Relaxed surfaces of NbBO4 (I41/amd)

Miller indices refer to the conventional cell with roughly a = 6.2 Å, c = 5.5 Å. A slab's termination, or an adsorbate's site, needn't be the most stable one. Unless it was free, the lattice is the bulk crystal's, which may come from another functional.

A (100) slab with H added as an adsorbate (6 B, 1 H, 6 Nb and 24 O atoms, net moment 1 μB), relaxed in r2SCAN with the first 12 atoms held:
37
Lattice="5.4742 0 0 0 6.2382 0 0 0 23.2402" pbc="T T F"
O 0.399 1.562 6.174
O 5.066 4.678 6.175
O 3.787 0.475 7.104
B 4.799 1.561 7.137
O 3.784 2.642 7.101
O 1.681 3.599 7.101
B 0.665 4.679 7.139
O 1.677 5.765 7.105
Nb 1.966 1.56 7.283
Nb 3.498 4.68 7.285
O 0.204 1.562 8.386
O 5.261 4.677 8.388
O 2.439 1.549 9.241
O 3.039 4.693 9.27
O 4.364 0.441 10.388
Nb 0.662 1.567 10.366
B 3.412 1.558 10.36
O 4.36 2.677 10.357
O 1.115 3.571 10.366
B 2.066 4.681 10.385
Nb 4.822 4.669 10.373
O 1.11 5.789 10.398
O 2.438 1.576 11.456
O 3.029 4.651 11.523
O 0.219 1.597 12.361
O 5.279 4.637 12.414
Nb 2.013 1.455 13.434
O 3.81 0.467 13.549
Nb 3.524 4.67 13.493
B 4.81 1.56 13.566
O 3.761 2.659 13.626
O 1.688 5.701 13.615
B 0.61 4.737 13.652
O 1.489 3.549 13.992
O 0.345 1.542 14.601
H 0.923 3.009 14.646
O 5.034 4.796 14.644

A (100) slab with H added as an adsorbate (6 B, 1 H, 6 Nb and 24 O atoms, net moment 1 μB), relaxed in r2SCAN with the first 12 atoms held:
37
Lattice="5.4742 0 0 0 6.2382 0 0 0 23.2402" pbc="T T F"
O 0.399 1.562 6.174
O 5.066 4.678 6.175
O 3.787 0.475 7.104
B 4.799 1.561 7.137
O 3.784 2.642 7.101
O 1.681 3.599 7.101
B 0.665 4.679 7.139
O 1.677 5.765 7.105
Nb 1.966 1.56 7.283
Nb 3.498 4.68 7.285
O 0.204 1.562 8.386
O 5.261 4.677 8.388
O 2.426 1.553 9.246
O 3.028 4.684 9.26
B 3.412 1.555 10.346
O 4.359 0.446 10.373
Nb 0.643 1.562 10.362
O 4.356 2.668 10.353
O 1.103 3.563 10.378
B 2.055 4.68 10.377
Nb 4.806 4.676 10.384
O 1.105 5.799 10.39
O 2.45 1.567 11.466
O 3.02 4.665 11.493
O 0.196 1.62 12.416
O 5.243 4.672 12.384
Nb 2.013 1.62 13.393
O 3.76 0.496 13.549
Nb 3.457 4.716 13.476
B 4.733 1.576 13.552
O 3.784 2.683 13.648
B 0.627 4.717 13.62
O 1.643 5.809 13.631
O 1.624 3.605 13.745
O 5.052 4.797 14.613
O 0.212 1.482 14.714
H 0.097 0.6 15.106

A (100) slab (6 B, 6 Nb and 24 O atoms), relaxed in r2SCAN with the first 12 atoms held:
36
Lattice="5.4742 0 0 0 6.2382 0 0 0 23.2402" pbc="T T F"
O 0.399 1.562 6.174
O 5.066 4.678 6.175
O 3.787 0.475 7.104
B 4.799 1.561 7.137
O 3.784 2.642 7.101
O 1.681 3.599 7.101
B 0.665 4.679 7.139
O 1.677 5.765 7.105
Nb 1.966 1.56 7.283
Nb 3.498 4.68 7.285
O 0.204 1.562 8.386
O 5.261 4.677 8.388
O 2.432 1.561 9.253
O 3.033 4.679 9.254
O 4.355 0.445 10.37
Nb 0.652 1.561 10.369
B 3.405 1.561 10.37
O 4.354 2.676 10.371
O 1.111 3.564 10.37
B 2.059 4.679 10.37
Nb 4.813 4.679 10.371
O 1.11 5.795 10.369
O 2.431 1.56 11.487
O 3.032 4.68 11.488
O 0.204 1.56 12.354
O 5.261 4.679 12.354
Nb 1.964 1.56 13.457
Nb 3.497 4.68 13.457
O 3.785 0.477 13.637
B 4.798 1.561 13.603
O 3.784 2.643 13.637
O 1.679 3.596 13.639
B 0.665 4.678 13.604
O 1.678 5.762 13.64
O 0.397 1.561 14.566
O 5.065 4.678 14.566
